Relaxed structures from a DFT study of gaseous Li(MeCp); name: (methylcyclopentadienyl)lithium

They can include metastable forms and fragments. An ion may have rearranged or come apart. Learned potentials proposed many of the starting structures.

The neutral form of Li(MeCp) (6 C, 7 H and 1 Li atoms, singlet), relaxed in ωB97X-D3(BJ):
14
pbc="F F F"
Li 0.705 0.287 1.59
C -0.542 -0.951 0.474
C -0.388 0.291 -0.2
C -1.498 1.213 -0.637
C 0.999 0.459 -0.464
C 1.694 -0.676 0.038
C 0.74 -1.549 0.618
H -1.492 -1.382 0.798
H -1.866 0.942 -1.641
H -1.16 2.26 -0.686
H -2.359 1.166 0.048
H 1.445 1.306 -0.99
H 2.77 -0.85 -0.028
H 0.95 -2.515 1.08

The cation of Li(MeCp) (6 C, 7 H and 1 Li atoms, charge +1, doublet), relaxed in ωB97X-D3(BJ):
14
pbc="F F F"
Li 0.774 0.345 1.8
C -0.554 -0.953 0.518
C -0.394 0.309 -0.183
C -1.487 1.199 -0.643
C 1.024 0.492 -0.438
C 1.681 -0.644 -0.012
C 0.684 -1.556 0.593
H -1.509 -1.377 0.837
H -1.795 0.88 -1.658
H -1.16 2.246 -0.726
H -2.377 1.125 -0.002
H 1.463 1.343 -0.962
H 2.745 -0.862 -0.121
H 0.904 -2.547 0.997
